Relaxed structures from a DFT study of interstitial Zn at the 30° Shockley partial in Si (Fd-3m)

They can include metastable forms and reference structures, such as a clean host or a free molecule. Learned potentials proposed many of the starting structures, and made any amorphous part.

The defect in the perfect supercell (Si576Zn, charge +2), relaxed in r2SCAN:
577
Lattice="20.0042 -18.8602 0 20.0042 18.8602 0 0 0 15.3993" pbc="T T T"
Si 20.002 -16.502 0
Si 22.225 -15.718 0
Si 15.557 -13.356 0
Si 22.22 -13.361 0
Si 17.78 -12.572 0
Si 24.443 -12.577 0.003
Si 11.114 -10.215 0
Si 17.778 -10.215 0
Si 24.432 -10.22 0.001
Si 13.336 -9.429 0
Si 20 -9.429 0
Si 26.651 -9.423 0.021
Si 13.335 -7.072 0
Si 20 -7.072 0
Si 26.659 -7.068 -0.001
Si 8.892 -6.287 0
Si 15.557 -6.287 0
Si 22.222 -6.284 0.001
Si 28.881 -6.277 0.024
Si 8.891 -3.93 0
Si 15.558 -3.93 0
Si 22.223 -3.927 0
Si 35.567 -3.919 0.006
Si 4.448 -3.143 0
Si 11.113 -3.146 0
Si 17.78 -3.144 0
Si 24.444 -3.14 0.001
Si 31.105 -3.126 0.019
Si 4.445 -0.786 0
Si 11.113 -0.789 0
Si 17.782 -0.787 0
Si 24.448 -0.783 0
Si 31.117 -0.768 0.001
Si 37.787 -0.781 0.001
Si 0.002 0.001 0
Si 6.668 -0.003 0
Si 13.336 -0.006 0
Si 20.004 -0.001 0
Si 26.669 0.003 0
Si 33.342 0.007 0.002
Si 6.664 2.355 0.001
Si 13.338 2.351 0.002
Si 20.007 2.356 0
Si 26.672 2.36 0
Si 33.34 2.364 0
Si 8.889 3.134 0.001
Si 15.56 3.135 -0.001
Si 22.229 3.142 0
Si 28.894 3.146 0
Si 35.564 3.147 0
Si 8.882 5.493 0.006
Si 15.57 5.494 0.001
Si 22.231 5.499 0
Si 28.896 5.503 0
Si 17.79 6.281 -0.001
Si 24.453 6.287 0
Si 31.118 6.289 0
Si 11.095 8.617 0.03
Si 17.793 8.637 0.001
Si 24.453 8.644 0
Si 26.675 9.43 0
Si 13.355 11.814 0.031
Si 20.012 11.788 0.002
Si 26.674 11.787 0
Si 22.234 12.575 0.001
Si 22.229 14.932 0
Si 17.789 15.721 0.001
Si 13.384 9.396 0.084
Si 18.893 -15.715 1.925
Si 18.89 -13.358 1.925
Si 25.554 -13.364 1.926
Si 14.447 -12.571 1.925
Si 21.113 -12.573 1.926
Si 14.447 -10.214 1.925
Si 21.109 -10.216 1.925
Si 27.774 -10.224 1.93
Si 10.003 -9.43 1.925
Si 16.669 -9.429 1.925
Si 23.33 -9.428 1.929
Si 29.99 -9.418 1.944
Si 10.002 -7.073 1.925
Si 16.668 -7.072 1.925
Si 23.332 -7.072 1.924
Si 29.997 -7.066 1.938
Si 12.225 -6.287 1.925
Si 18.89 -6.286 1.925
Si 25.554 -6.282 1.929
Si 32.212 -6.276 1.946
Si 5.557 -3.93 1.925
Si 12.224 -3.93 1.925
Si 18.891 -3.929 1.925
Si 25.556 -3.926 1.925
Si 32.234 -3.918 1.929
Si 7.78 -3.145 1.925
Si 14.447 -3.145 1.925
Si 21.113 -3.142 1.925
Si 27.778 -3.139 1.928
Si 34.456 -3.135 1.93
Si 1.112 -0.784 1.925
Si 7.778 -0.788 1.925
Si 14.448 -0.788 1.925
Si 21.115 -0.785 1.925
Si 27.782 -0.781 1.924
Si 34.454 -0.778 1.926
Si 3.335 -0.001 1.925
Si 10.001 -0.005 1.925
Si 16.67 -0.003 1.924
Si 23.337 0.001 1.925
Si 30.003 0.007 1.929
Si 36.677 0.004 1.926
Si 3.331 2.356 1.925
Si 9.999 2.352 1.927
Si 16.673 2.355 1.925
Si 23.34 2.358 1.925
Si 30.006 2.364 1.925
Si 36.674 2.361 1.925
Si 5.554 3.14 1.926
Si 12.222 3.135 1.924
Si 18.895 3.14 1.924
Si 25.561 3.144 1.925
Si 32.229 3.147 1.926
Si 12.222 5.494 1.933
Si 18.899 5.497 1.926
Si 25.563 5.501 1.925
Si 32.229 5.504 1.925
Si 7.773 6.28 1.93
Si 14.451 6.258 1.928
Si 21.12 6.285 1.925
Si 27.785 6.287 1.925
Si 21.121 8.642 1.925
Si 27.785 8.645 1.925
Si 16.701 9.438 1.93
Si 23.342 9.431 1.924
Si 16.678 11.793 1.933
Si 23.342 11.788 1.926
Si 18.901 12.579 1.925
Si 25.564 12.574 1.925
Si 18.897 14.935 1.927
Si 21.12 15.719 1.925
Si 14.502 8.609 2.007
Si 20.003 -16.501 3.85
Si 22.226 -15.717 3.85
Si 15.558 -13.357 3.85
Si 22.223 -13.36 3.85
Si 17.781 -12.572 3.85
Si 11.114 -10.215 3.85
Si 17.779 -10.215 3.85
Si 24.444 -10.219 3.85
Si 13.336 -9.429 3.85
Si 13.335 -7.072 3.85
Si 20.001 -7.072 3.849
Si 8.891 -6.287 3.85
Si 15.558 -6.286 3.85
Si 8.89 -3.93 3.85
Si 15.558 -3.929 3.85
Si 22.224 -3.928 3.85
Si 4.447 -3.143 3.85
Si 11.113 -3.146 3.849
Si 17.78 -3.144 3.849
Si 4.445 -0.787 3.85
Si 11.112 -0.788 3.85
Si 17.782 -0.786 3.849
Si 24.448 -0.784 3.85
Si 31.119 -0.78 3.85
Si 0.002 0.002 3.85
Si 6.667 -0.003 3.85
Si 13.335 -0.004 3.849
Si 20.004 -0.001 3.85
Si 26.67 0.002 3.85
Si 20.007 2.356 3.85
Si 26.673 2.359 3.849
Si 33.341 2.362 3.85
Si 22.228 3.143 3.85
Si 35.563 3.146 3.85
Si 22.23 5.499 3.85
Si 28.896 5.503 3.85
Si 24.452 6.286 3.85
Si 31.118 6.288 3.85
Si 24.452 8.643 3.849
Si 26.674 9.43 3.849
Si 26.673 11.787 3.85
Si 22.231 12.575 3.849
Si 22.229 14.932 3.85
Si 24.445 -12.575 3.851
Si 20.002 -9.429 3.851
Si 26.665 -9.428 3.854
Si 26.665 -7.072 3.852
Si 22.223 -6.284 3.85
Si 28.883 -6.279 3.86
Si 28.893 -3.923 3.851
Si 35.568 -3.922 3.852
Si 24.446 -3.141 3.85
Si 31.114 -3.138 3.853
Si 37.788 -0.781 3.85
Si 33.341 0.005 3.851
Si 6.665 2.354 3.85
Si 13.336 2.354 3.85
Si 8.887 3.137 3.851
Si 15.56 3.134 3.851
Si 28.895 3.146 3.85
Si 8.886 5.494 3.852
Si 15.568 5.491 3.858
Si 11.107 6.28 3.853
Si 17.788 6.283 3.85
Si 11.111 8.635 3.855
Si 17.796 8.639 3.859
Si 13.326 9.438 3.869
Si 20.015 9.432 3.851
Si 13.344 11.793 3.856
Si 20.009 11.789 3.851
Si 15.564 12.582 3.853
Si 17.786 15.722 3.851
Si 18.893 -15.715 5.774
Si 18.891 -13.358 5.774
Si 25.556 -13.363 5.774
Si 14.447 -12.571 5.774
Si 21.113 -12.573 5.774
Si 14.447 -10.214 5.774
Si 21.113 -10.216 5.774
Si 27.778 -10.221 5.775
Si 10.002 -9.43 5.774
Si 16.669 -9.429 5.774
Si 23.335 -9.429 5.775
Si 29.997 -9.428 5.774
Si 10.002 -7.073 5.774
Si 16.669 -7.072 5.774
Si 23.333 -7.072 5.775
Si 30.005 -7.072 5.775
Si 12.224 -6.287 5.774
Si 18.891 -6.285 5.775
Si 25.553 -6.283 5.775
Si 32.224 -6.278 5.775
Si 5.557 -3.93 5.774
Si 12.224 -3.93 5.774
Si 18.891 -3.928 5.774
Si 25.558 -3.927 5.774
Si 32.232 -3.922 5.774
Si 7.78 -3.145 5.774
Si 14.446 -3.144 5.774
Si 21.113 -3.142 5.774
Si 27.779 -3.137 5.774
Si 34.453 -3.136 5.774
Si 1.112 -0.784 5.774
Si 7.778 -0.788 5.774
Si 14.447 -0.787 5.774
Si 21.115 -0.785 5.774
Si 27.783 -0.781 5.774
Si 34.454 -0.779 5.774
Si 3.335 0 5.774
Si 10.001 -0.004 5.774
Si 16.67 -0.004 5.774
Si 23.337 0.001 5.774
Si 30.005 0.003 5.774
Si 36.677 0.004 5.774
Si 3.331 2.357 5.774
Si 10 2.353 5.774
Si 16.674 2.352 5.774
Si 23.339 2.358 5.774
Si 30.008 2.361 5.774
Si 36.674 2.361 5.774
Si 5.554 3.14 5.774
Si 12.222 3.137 5.774
Si 18.895 3.14 5.775
Si 25.561 3.144 5.774
Si 32.229 3.146 5.774
Si 12.225 5.494 5.774
Si 18.899 5.497 5.775
Si 25.563 5.501 5.774
Si 32.229 5.503 5.774
Si 7.774 6.283 5.774
Si 14.446 6.28 5.775
Si 21.12 6.285 5.775
Si 27.785 6.288 5.774
Si 14.46 8.636 5.774
Si 21.123 8.642 5.775
Si 27.784 8.645 5.774
Si 16.677 9.434 5.775
Si 23.344 9.431 5.775
Si 16.677 11.79 5.775
Si 23.34 11.788 5.774
Si 18.899 12.578 5.775
Si 25.562 12.574 5.774
Si 18.897 14.935 5.774
Si 21.119 15.719 5.774
Si 20.003 -16.501 7.699
Si 22.226 -15.717 7.699
Si 15.558 -13.357 7.699
Si 22.223 -13.36 7.699
Si 17.781 -12.572 7.699
Si 24.445 -12.575 7.698
Si 11.114 -10.215 7.699
Si 17.779 -10.215 7.699
Si 24.444 -10.218 7.699
Si 13.336 -9.429 7.699
Si 20.001 -9.429 7.698
Si 26.666 -9.428 7.696
Si 13.335 -7.072 7.699
Si 20.001 -7.072 7.7
Si 26.665 -7.072 7.698
Si 8.891 -6.287 7.699
Si 15.558 -6.286 7.699
Si 22.223 -6.284 7.699
Si 28.883 -6.278 7.689
Si 8.89 -3.93 7.699
Si 15.558 -3.929 7.699
Si 22.224 -3.928 7.699
Si 28.893 -3.923 7.698
Si 35.568 -3.922 7.697
Si 4.447 -3.143 7.699
Si 11.113 -3.146 7.699
Si 17.78 -3.144 7.699
Si 24.446 -3.141 7.699
Si 31.114 -3.137 7.695
Si 4.445 -0.787 7.699
Si 11.112 -0.789 7.699
Si 17.782 -0.787 7.7
Si 24.448 -0.784 7.699
Si 31.119 -0.78 7.699
Si 37.788 -0.781 7.699
Si 0.002 0.002 7.699
Si 6.668 -0.003 7.699
Si 13.335 -0.004 7.7
Si 20.004 -0.001 7.699
Si 26.67 0.002 7.699
Si 33.341 0.005 7.698
Si 6.665 2.354 7.699
Si 13.336 2.354 7.698
Si 20.007 2.356 7.699
Si 26.673 2.359 7.7
Si 33.341 2.362 7.699
Si 8.887 3.137 7.698
Si 15.56 3.134 7.699
Si 22.228 3.142 7.7
Si 28.895 3.146 7.698
Si 35.563 3.146 7.699
Si 8.886 5.494 7.696
Si 15.568 5.491 7.692
Si 22.231 5.499 7.699
Si 28.896 5.503 7.699
Si 11.107 6.28 7.696
Si 17.788 6.283 7.699
Si 24.452 6.286 7.7
Si 31.118 6.288 7.699
Si 11.111 8.635 7.692
Si 17.795 8.639 7.691
Si 24.452 8.643 7.7
Si 13.326 9.438 7.679
Si 20.015 9.432 7.699
Si 26.674 9.43 7.7
Si 13.344 11.794 7.694
Si 20.009 11.789 7.698
Si 26.673 11.787 7.699
Si 15.564 12.582 7.696
Si 22.231 12.575 7.7
Si 22.229 14.932 7.699
Si 17.786 15.722 7.699
Si 14.499 8.609 9.544
Si 18.893 -15.715 9.624
Si 18.89 -13.358 9.624
Si 25.554 -13.364 9.623
Si 14.447 -12.571 9.624
Si 21.113 -12.573 9.623
Si 14.446 -10.214 9.624
Si 21.109 -10.216 9.624
Si 27.775 -10.224 9.619
Si 10.003 -9.43 9.624
Si 16.669 -9.429 9.624
Si 23.33 -9.428 9.62
Si 29.991 -9.417 9.602
Si 10.002 -7.073 9.624
Si 16.668 -7.072 9.624
Si 23.333 -7.071 9.625
Si 29.997 -7.066 9.611
Si 12.224 -6.287 9.624
Si 18.89 -6.286 9.624
Si 25.554 -6.282 9.62
Si 32.212 -6.276 9.604
Si 5.557 -3.93 9.624
Si 12.224 -3.93 9.624
Si 18.891 -3.929 9.624
Si 25.556 -3.926 9.624
Si 32.234 -3.918 9.619
Si 7.78 -3.145 9.624
Si 14.447 -3.145 9.624
Si 21.113 -3.142 9.624
Si 27.777 -3.139 9.62
Si 34.456 -3.135 9.619
Si 1.112 -0.784 9.624
Si 7.778 -0.788 9.624
Si 14.448 -0.788 9.623
Si 21.115 -0.785 9.624
Si 27.782 -0.781 9.624
Si 34.454 -0.778 9.623
Si 3.335 0 9.624
Si 10.001 -0.005 9.624
Si 16.67 -0.003 9.625
Si 23.337 0.001 9.624
Si 30.003 0.007 9.62
Si 36.677 0.004 9.623
Si 3.331 2.357 9.624
Si 9.999 2.352 9.622
Si 16.674 2.355 9.624
Si 23.34 2.358 9.624
Si 30.006 2.364 9.623
Si 36.674 2.362 9.624
Si 5.554 3.14 9.623
Si 12.222 3.134 9.624
Si 18.895 3.14 9.624
Si 25.561 3.144 9.624
Si 32.229 3.147 9.623
Si 12.222 5.493 9.616
Si 18.899 5.497 9.623
Si 25.563 5.501 9.624
Si 32.229 5.504 9.624
Si 7.773 6.28 9.619
Si 14.45 6.258 9.621
Si 21.12 6.285 9.624
Si 27.785 6.288 9.624
Si 21.121 8.642 9.624
Si 27.785 8.645 9.624
Si 16.7 9.437 9.62
Si 23.342 9.431 9.625
Si 16.677 11.793 9.617
Si 23.342 11.787 9.623
Si 18.902 12.579 9.624
Si 25.564 12.574 9.624
Si 18.897 14.935 9.622
Si 21.12 15.719 9.624
Si 20.002 -16.501 11.549
Si 22.225 -15.718 11.549
Si 15.558 -13.356 11.549
Si 22.221 -13.361 11.549
Si 17.78 -12.572 11.549
Si 24.444 -12.577 11.546
Si 11.114 -10.215 11.549
Si 17.778 -10.215 11.549
Si 24.432 -10.22 11.547
Si 13.336 -9.429 11.549
Si 20.001 -9.429 11.549
Si 26.651 -9.423 11.528
Si 13.335 -7.072 11.549
Si 20 -7.072 11.549
Si 8.892 -6.287 11.549
Si 15.557 -6.287 11.549
Si 22.222 -6.284 11.549
Si 28.881 -6.277 11.525
Si 8.891 -3.93 11.549
Si 15.558 -3.93 11.549
Si 22.223 -3.928 11.549
Si 28.887 -3.919 11.55
Si 35.568 -3.918 11.543
Si 4.448 -3.143 11.549
Si 11.113 -3.146 11.549
Si 17.78 -3.144 11.549
Si 24.445 -3.14 11.548
Si 31.104 -3.124 11.528
Si 4.445 -0.786 11.549
Si 11.113 -0.789 11.549
Si 17.782 -0.787 11.549
Si 24.448 -0.783 11.549
Si 31.117 -0.767 11.547
Si 37.787 -0.781 11.548
Si 0.002 0.002 11.549
Si 6.668 -0.003 11.549
Si 13.336 -0.006 11.548
Si 20.004 -0.001 11.549
Si 26.669 0.003 11.548
Si 33.342 0.007 11.546
Si 6.664 2.354 11.548
Si 13.338 2.351 11.547
Si 20.007 2.356 11.549
Si 26.673 2.36 11.549
Si 33.341 2.364 11.549
Si 8.889 3.134 11.548
Si 22.229 3.142 11.549
Si 28.894 3.146 11.549
Si 35.564 3.147 11.549
Si 8.882 5.493 11.543
Si 15.57 5.494 11.548
Si 22.231 5.499 11.549
Si 28.896 5.503 11.549
Si 17.79 6.281 11.55
Si 24.452 6.287 11.549
Si 31.118 6.288 11.549
Si 11.095 8.618 11.516
Si 17.793 8.637 11.548
Si 24.453 8.644 11.549
Si 13.383 9.396 11.465
Si 26.675 9.43 11.549
Si 13.355 11.814 11.518
Si 20.012 11.788 11.547
Si 26.674 11.787 11.549
Si 22.234 12.575 11.549
Si 22.229 14.932 11.549
Si 17.79 15.722 11.548
Si 26.66 -7.067 11.55
Si 15.56 3.135 11.55
Si 11.113 6.257 11.553
Si 20.014 9.432 11.55
Si 15.588 12.584 11.553
Si 18.893 -15.715 13.474
Si 18.89 -13.358 13.474
Si 25.545 -13.368 13.474
Si 14.447 -12.571 13.474
Si 21.113 -12.573 13.474
Si 27.684 -10.251 13.475
Si 14.446 -10.214 13.474
Si 21.109 -10.216 13.474
Si 29.909 -9.464 13.473
Si 10.003 -9.43 13.474
Si 16.669 -9.429 13.474
Si 23.33 -9.428 13.474
Si 10.002 -7.073 13.474
Si 16.668 -7.072 13.474
Si 23.33 -7.071 13.474
Si 29.969 -7.045 13.475
Si 12.225 -6.287 13.474
Si 18.89 -6.286 13.474
Si 25.551 -6.28 13.474
Si 32.228 -6.181 13.475
Si 5.557 -3.93 13.474
Si 12.224 -3.93 13.474
Si 18.891 -3.929 13.474
Si 25.554 -3.924 13.474
Si 32.229 -3.823 13.473
Si 7.78 -3.146 13.474
Si 14.447 -3.145 13.474
Si 21.113 -3.142 13.474
Si 27.774 -3.136 13.474
Si 34.476 -3.125 13.474
Si 1.112 -0.784 13.474
Si 7.778 -0.789 13.474
Si 14.448 -0.788 13.474
Si 21.115 -0.785 13.474
Si 27.781 -0.779 13.474
Si 34.455 -0.768 13.474
Si 3.335 -0.001 13.474
Si 10.001 -0.007 13.474
Si 16.67 -0.004 13.474
Si 23.337 0.001 13.474
Si 30.002 0.007 13.474
Si 36.681 0.007 13.474
Si 3.329 2.356 13.474
Si 9.998 2.351 13.474
Si 16.674 2.353 13.474
Si 23.34 2.358 13.474
Si 30.006 2.364 13.474
Si 36.674 2.364 13.474
Si 5.553 3.136 13.474
Si 12.224 3.123 13.474
Si 18.896 3.139 13.474
Si 25.561 3.144 13.474
Si 32.229 3.147 13.474
Si 12.225 5.48 13.474
Si 18.901 5.496 13.474
Si 25.563 5.501 13.474
Si 32.229 5.504 13.474
Si 7.771 6.258 13.474
Si 14.444 6.257 13.474
Si 21.121 6.285 13.474
Si 27.785 6.288 13.474
Si 14.483 8.618 13.474
Si 21.122 8.642 13.474
Si 27.785 8.645 13.474
Si 16.696 9.443 13.474
Si 23.343 9.431 13.474
Zn 12.224 10.219 13.476
Si 16.691 11.794 13.475
Si 23.341 11.788 13.474
Si 18.912 12.581 13.474
Si 25.564 12.574 13.474
Si 18.898 14.937 13.474
Si 21.121 15.72 13.474
Si 28.887 -3.919 15.397
Si 11.112 6.257 15.395
Si 20.013 9.432 15.398
Si 15.587 12.583 15.396
